Relaxed structures: P42/mnm V8N(100) on Fm-3m Cu(110)

3 cells of V8N(100) on 8 of Cu(110), with [011] along [1-1-2]; the film is strained by −1.3% and −5.0% in the plane and +3.8% along its normal. The learned potential PET-MAD placed the film on the substrate, for up to three pairs of terminations. DFT then relaxed up to 6 Å on each side of the interface, with the rest of the substrate held and the rest of the film rigid, and the same atoms of each slab alone.

The interface (80 Cu, 9 N and 72 V atoms), relaxed in r2SCAN+rVV10:
161
Lattice="5.0479 7.1388 0 -5.0479 7.1388 0 0 0 38.4" pbc="T T F"
Cu -1.258 1.783 6.872
Cu -3.782 5.352 6.872
Cu -1.258 5.352 6.872
Cu 1.266 5.352 6.872
Cu -3.782 8.921 6.872
Cu -1.258 8.921 6.872
Cu 1.265 8.921 6.872
Cu -1.258 12.491 6.872
Cu -2.52 3.568 8.008
Cu 0.004 3.568 8.008
Cu -5.044 7.137 8.008
Cu -2.52 7.137 8.008
Cu 0.004 7.137 8.008
Cu 2.528 7.137 8.008
Cu -2.52 10.706 8.008
Cu 0.004 10.706 8.008
Cu -1.257 1.785 9.305
Cu -3.781 5.354 9.305
Cu -1.257 5.354 9.305
Cu 1.267 5.354 9.305
Cu -3.781 8.924 9.305
Cu -1.257 8.924 9.305
Cu 1.267 8.924 9.305
Cu -1.257 12.493 9.305
Cu -2.523 3.569 10.54
Cu 0.001 3.569 10.54
Cu -5.046 7.139 10.54
Cu -2.523 7.139 10.54
Cu 0.001 7.139 10.54
Cu 2.525 7.139 10.54
Cu -2.523 10.708 10.54
Cu 0.001 10.708 10.54
Cu -1.262 1.785 11.778
Cu 1.262 1.785 11.778
Cu -3.786 5.354 11.778
Cu -1.262 5.354 11.778
Cu 1.262 5.354 11.778
Cu 3.786 5.354 11.778
Cu -1.262 8.923 11.778
Cu 1.262 8.924 11.778
Cu -0.001 0.027 13.048
Cu 2.518 7.148 13.04
Cu 0.003 10.692 13.026
Cu 2.525 10.697 13.044
Cu 0.001 3.557 13.065
Cu -0.001 7.145 13.053
Cu -2.524 7.155 13.06
Cu -2.518 10.688 13.062
Cu 1.27 5.338 14.24
Cu -3.786 5.369 14.218
Cu -1.26 5.355 14.236
Cu -1.254 12.498 14.191
Cu 1.263 1.792 14.28
Cu -1.261 8.912 14.281
Cu 1.256 8.916 14.278
Cu 3.776 8.927 14.274
Cu 0.015 10.57 15.536
Cu 2.496 7.304 15.595
Cu 2.533 10.539 15.616
Cu -0.016 0.232 15.658
Cu -0.021 7.3 15.656
Cu -2.51 10.445 15.728
Cu -0.005 3.274 15.767
Cu -2.535 7.414 15.751
Cu -1.266 5.342 16.532
Cu 1.213 5.305 16.541
Cu -3.774 5.386 16.512
Cu 3.76 5.363 16.457
Cu 1.223 8.908 17.322
Cu 1.257 1.8 17.667
Cu 3.753 8.915 17.721
Cu -1.278 8.892 17.915
Cu -0.186 11.1 17.888
Cu -2.704 3.928 18.029
Cu 2.614 6.656 17.97
Cu 0.152 13.901 18.035
Cu 2.357 3.972 18.134
Cu -2.364 6.676 18.115
Cu 0.136 6.742 18.139
Cu -0.169 4.028 18.151
V 2.079 7.94 19.82
V 0.596 10.059 19.814
V -1.18 12.534 19.776
V 1.198 12.435 20.035
V 0.331 2.794 20.146
V -1.435 5.258 20.099
V -3.211 7.664 20.125
V 4.458 7.71 20.149
V -2.05 2.963 20.154
V 1.135 5.283 20.199
V -0.659 7.616 20.317
V -2.249 9.979 20.293
N 2.8 4.659 21.148
N 1.086 7.051 21.158
N -0.567 9.42 21.168
V 2.719 6.4 22.174
V 1.033 8.773 22.222
V -0.631 11.159 22.181
V 0.242 13.563 22.237
V 3.616 8.817 22.283
V 1.941 11.203 22.253
V 1.007 1.61 22.379
V -0.666 4.002 22.367
V -2.37 6.378 22.353
V 1.714 3.91 22.54
V 0.024 6.275 22.55
V -1.657 8.664 22.569
V 4.227 7.458 24.297
V 2.55 9.846 24.3
V 0.865 12.226 24.29
V 3.526 5.183 24.511
V 1.84 7.563 24.515
V 0.162 9.944 24.515
V 1.088 5.247 24.606
V -0.602 7.624 24.619
V -2.278 10.006 24.616
V 0.195 2.822 24.669
V -1.492 5.199 24.668
V -3.178 7.579 24.669
N 0.258 1.085 25.669
N -1.425 3.465 25.669
N -3.108 5.844 25.669
V 2.796 6.446 26.711
V 1.113 8.825 26.711
V 3.699 8.872 26.687
V -0.569 11.205 26.711
V 2.016 11.252 26.687
V 0.334 13.632 26.687
V 2.029 4.125 26.818
V 0.346 6.505 26.818
V -1.337 8.884 26.818
V -0.358 4.223 27.048
V -2.041 6.603 27.048
V -3.723 8.982 27.048
V 2.133 7.766 28.759
V 0.45 10.146 28.759
V -1.232 12.525 28.759
V 4.551 7.692 28.979
V 2.868 10.071 28.979
V 1.186 12.451 28.979
V 0.294 2.899 29.072
V -1.389 5.279 29.072
V 1.175 5.31 29.136
V -3.072 7.658 29.072
V -0.507 7.689 29.136
V -2.19 10.069 29.136
N 2.748 4.638 30.223
N 1.065 7.017 30.223
N -0.618 9.397 30.223
V 2.825 6.478 30.967
V 1.142 8.857 30.967
V -0.541 11.237 30.967
V 1.068 1.662 31.144
V -0.615 4.042 31.144
V -2.297 6.421 31.144
V 3.664 8.852 31.12
V 1.982 11.232 31.12
V 0.299 13.611 31.12
V 1.687 3.884 31.579
V 0.005 6.263 31.579
V -1.678 8.643 31.579

The strained slab of P42/mnm V8N(100) alone (9 N and 72 V atoms), relaxed in r2SCAN+rVV10:
81
Lattice="5.0479 7.1388 0 -5.0479 7.1388 0 0 0 25.6" pbc="T T F"
V 2.177 7.791 6.87
V 0.495 10.17 6.87
V -1.188 12.55 6.87
V 0.201 2.829 7.297
V -1.482 5.209 7.297
V -3.164 7.588 7.297
V 4.522 7.669 7.306
V 2.839 10.049 7.306
V 1.157 12.428 7.306
V 1.01 5.187 7.489
V -0.673 7.567 7.489
V -2.355 9.946 7.489
N 2.798 4.662 8.221
N 1.115 7.042 8.221
N -0.568 9.421 8.221
V 2.728 6.396 9.286
V 1.046 8.776 9.286
V -0.637 11.155 9.286
V 3.596 8.8 9.409
V 1.914 11.18 9.409
V 0.231 13.559 9.409
V 0.999 1.609 9.514
V -0.684 3.989 9.514
V -2.366 6.369 9.514
V 1.73 3.914 9.682
V 0.047 6.293 9.682
V -1.635 8.673 9.682
V 4.227 7.461 11.431
V 2.545 9.841 11.431
V 0.862 12.22 11.431
V 3.52 5.178 11.636
V 1.837 7.558 11.636
V 0.154 9.937 11.636
V 1.09 5.246 11.733
V -0.592 7.625 11.733
V -2.275 10.005 11.733
V 0.193 2.82 11.808
V -1.49 5.199 11.808
V -3.172 7.579 11.808
N 0.259 1.084 12.802
N -1.423 3.463 12.802
N -3.106 5.843 12.802
V 2.798 6.444 13.844
V 1.115 8.824 13.844
V 3.7 8.871 13.82
V -0.568 11.203 13.844
V 2.018 11.251 13.82
V 0.335 13.63 13.82
V 2.03 4.124 13.951
V 0.348 6.503 13.951
V -1.335 8.883 13.951
V -0.356 4.222 14.181
V -2.039 6.601 14.181
V -3.722 8.981 14.181
V 2.134 7.764 15.892
V 0.452 10.144 15.892
V -1.231 12.524 15.892
V 4.553 7.69 16.112
V 2.87 10.07 16.112
V 1.187 12.449 16.112
V 0.295 2.898 16.205
V -1.387 5.277 16.205
V -3.07 7.657 16.205
V 1.177 5.308 16.269
V -0.506 7.688 16.269
V -2.188 10.068 16.269
N 2.749 4.636 17.356
N 1.067 7.016 17.356
N -0.616 9.396 17.356
V 2.826 6.476 18.1
V 1.144 8.856 18.1
V -0.539 11.235 18.1
V 1.07 1.661 18.277
V -0.613 4.04 18.277
V -2.296 6.42 18.277
V 3.666 8.851 18.253
V 1.983 11.23 18.253
V 0.301 13.61 18.253
V 1.689 3.882 18.712
V 0.006 6.262 18.712
V -1.676 8.641 18.712

The interface (80 Cu, 9 N and 72 V atoms), relaxed in r2SCAN+rVV10:
161
Lattice="5.0479 7.1388 0 -5.0479 7.1388 0 0 0 38.4" pbc="T T F"
Cu -1.258 1.783 6.686
Cu -3.782 5.352 6.686
Cu -1.258 5.352 6.686
Cu 1.266 5.352 6.686
Cu -3.782 8.921 6.686
Cu -1.258 8.921 6.686
Cu 1.265 8.921 6.686
Cu -1.258 12.491 6.686
Cu -2.52 3.568 7.821
Cu 0.004 3.568 7.821
Cu -5.044 7.137 7.821
Cu -2.52 7.137 7.821
Cu 0.004 7.137 7.821
Cu 2.528 7.137 7.821
Cu -2.52 10.706 7.821
Cu 0.004 10.706 7.821
Cu -1.257 1.785 9.118
Cu -3.781 5.354 9.118
Cu -1.257 5.354 9.118
Cu 1.267 5.354 9.118
Cu -3.781 8.924 9.118
Cu -1.257 8.924 9.118
Cu 1.267 8.924 9.118
Cu -1.257 12.493 9.118
Cu -2.523 3.569 10.353
Cu 0.001 3.569 10.353
Cu -5.046 7.139 10.353
Cu -2.523 7.139 10.353
Cu 0.001 7.139 10.353
Cu 2.525 7.139 10.353
Cu -2.523 10.708 10.353
Cu 0.001 10.708 10.353
Cu -1.262 1.785 11.592
Cu 1.262 1.785 11.592
Cu -3.786 5.354 11.592
Cu -1.262 5.354 11.592
Cu 1.262 5.354 11.592
Cu 3.786 5.354 11.592
Cu -1.262 8.923 11.592
Cu 1.262 8.924 11.592
Cu -2.517 3.569 12.76
Cu 0.002 3.574 12.812
Cu -0.011 7.14 12.825
Cu 2.52 7.099 12.829
Cu 5.039 7.141 12.832
Cu -2.529 7.189 12.83
Cu 2.514 3.565 12.891
Cu 0.001 10.717 12.878
Cu 1.227 8.919 14.05
Cu -1.279 5.39 14.075
Cu 3.777 8.906 14.079
Cu 1.243 12.508 14.069
Cu 1.261 1.848 14.193
Cu 1.272 5.306 14.166
Cu -1.263 9.041 14.203
Cu -1.269 12.394 14.187
Cu 2.389 10.715 15.093
Cu -0.167 3.606 15.222
Cu 2.582 7.132 15.249
Cu -2.469 7.15 15.243
Cu -4.983 7.086 15.261
Cu 0.051 7.171 15.257
Cu 2.476 3.583 15.736
Cu -0.008 10.756 15.654
Cu 1.452 8.784 16.533
Cu -1.024 1.503 16.664
Cu -3.725 5.561 16.717
Cu 3.77 5.619 16.715
Cu -1.109 8.684 16.734
Cu 1.271 5.743 16.784
Cu -1.195 5.846 16.832
Cu -3.591 8.52 16.812
Cu -2.027 3.609 17.219
Cu 0.516 3.522 17.36
Cu 2.693 7.237 18.371
Cu -4.861 7.229 18.592
Cu 0.241 7.382 18.567
Cu 1.216 9.693 18.644
V -0.173 11.898 18.719
Cu 2.269 4.733 18.76
V -2.308 7.243 18.769
Cu -1.262 9.656 18.896
V -2.807 4.913 19.033
V -1.181 2.352 19.098
V -0.431 4.912 19.089
V 1.339 2.319 19.264
V 3.737 6.169 20.589
V 2.082 8.477 20.668
V 0.398 10.825 20.761
V 1.337 6.178 20.853
V -0.305 8.517 20.884
V -3.704 6.19 21.014
V -1.115 6.271 20.972
V -1.977 10.973 21.001
V 0.612 3.851 21.055
V -2.688 8.602 21.122
V -0.269 1.485 21.182
V -1.932 3.836 21.198
N 4.776 6.831 22.047
N 3.088 9.191 22.125
N 1.442 11.634 22.127
V 2.28 5.077 23.14
V 0.605 7.451 23.102
V 3.153 7.455 23.068
V 1.478 9.874 23.11
V -0.203 12.257 23.084
V -0.152 5.14 23.233
V -1.821 7.527 23.233
V -1.072 9.838 23.153
V 1.53 2.765 23.27
V -4.234 7.589 23.445
V -0.876 2.837 23.499
V -2.538 5.254 23.482
V 1.653 6.424 25.181
V -0.029 8.803 25.181
V -1.712 11.183 25.181
V 4.04 6.332 25.425
V 2.357 8.711 25.425
V 0.675 11.091 25.425
V -0.237 1.513 25.537
V -1.92 3.892 25.537
V -3.602 6.272 25.537
V 0.667 3.938 25.56
V -1.015 6.317 25.56
V -2.698 8.697 25.56
N 2.274 3.291 26.578
N 0.592 5.67 26.578
N -1.091 8.05 26.578
V 2.202 5.027 27.585
V 0.52 7.406 27.585
V 3.118 7.461 27.617
V -1.163 9.786 27.585
V 1.435 9.841 27.617
V -0.247 12.221 27.617
V -1.161 2.647 27.734
V -2.844 5.026 27.734
V -4.527 7.406 27.734
V 1.221 2.545 27.978
V -0.462 4.925 27.978
V -2.144 7.304 27.978
V 3.803 6.162 29.667
V 2.121 8.541 29.667
V 0.438 10.921 29.667
V 1.36 6.218 29.812
V -0.323 8.598 29.812
V -2.005 10.978 29.812
V -0.371 1.427 30.017
V -2.054 3.807 30.017
V 0.558 3.868 30.024
V -3.737 6.186 30.017
V -1.125 6.248 30.024
V -2.808 8.627 30.024
N 3.243 9.336 31.185
N 1.56 11.716 31.185
N -0.122 14.096 31.185
V 3.077 7.435 31.744
V 1.395 9.814 31.744
V -0.288 12.194 31.744
V 2.184 5.016 31.773
V 0.501 7.395 31.773
V -1.181 9.775 31.773

The strained slab of P42/mnm V8N(100) alone (9 N and 72 V atoms), relaxed in r2SCAN+rVV10:
81
Lattice="5.0479 7.1388 0 -5.0479 7.1388 0 0 0 25.92" pbc="T T F"
V -0.891 2.399 6.572
V 1.115 2.623 6.58
V -2.574 4.777 6.573
V -0.567 5.004 6.581
V -4.257 7.157 6.573
V -2.251 7.382 6.58
V 3.756 6.203 8.14
V 2.073 8.583 8.141
V 0.391 10.962 8.14
V 1.344 6.274 8.453
V -0.339 8.653 8.452
V -2.022 11.033 8.452
V 0.59 3.942 8.616
V -1.092 6.321 8.615
V -2.775 8.701 8.615
V -0.232 1.514 8.747
V -1.914 3.894 8.747
V -3.597 6.273 8.747
N 4.756 6.838 9.618
N 3.074 9.218 9.618
N 1.391 11.597 9.618
V 3.113 7.488 10.593
V 1.43 9.867 10.593
V -0.252 12.247 10.594
V 2.278 5.1 10.652
V 0.596 7.48 10.652
V -1.087 9.859 10.652
V 1.525 2.778 10.794
V -0.158 5.157 10.794
V -1.84 7.537 10.794
V -0.903 2.85 11.02
V -2.586 5.23 11.02
V -4.269 7.61 11.02
V 1.635 6.424 12.711
V -0.048 8.804 12.711
V -1.73 11.183 12.711
V 4.022 6.332 12.955
V 2.339 8.711 12.955
V 0.657 11.091 12.955
V -0.255 1.513 13.068
V -1.938 3.893 13.068
V 0.649 3.938 13.091
V -3.621 6.272 13.068
V -1.033 6.318 13.091
V -2.716 8.697 13.091
N 2.256 3.291 14.109
N 0.573 5.671 14.109
N -1.109 8.05 14.109
V 2.184 5.027 15.115
V 0.502 7.407 15.115
V 3.099 7.462 15.147
V -1.181 9.786 15.115
V 1.417 9.841 15.147
V -0.266 12.221 15.147
V -1.18 2.647 15.265
V -2.862 5.027 15.265
V -4.545 7.406 15.265
V 1.203 2.545 15.508
V -0.48 4.925 15.508
V -2.163 7.304 15.508
V 3.785 6.162 17.197
V 2.102 8.542 17.197
V 0.42 10.921 17.197
V 1.342 6.219 17.343
V -0.341 8.598 17.343
V -2.024 10.978 17.343
V -0.39 1.428 17.548
V -2.072 3.807 17.548
V -3.755 6.187 17.548
V 0.539 3.868 17.555
V -1.143 6.248 17.555
V -2.826 8.628 17.555
N 4.907 6.957 18.716
N 3.225 9.337 18.716
N 1.542 11.716 18.716
V 2.166 5.016 19.304
V 0.483 7.396 19.304
V 3.059 7.435 19.274
V -1.199 9.775 19.304
V 1.377 9.815 19.274
V -0.306 12.194 19.274
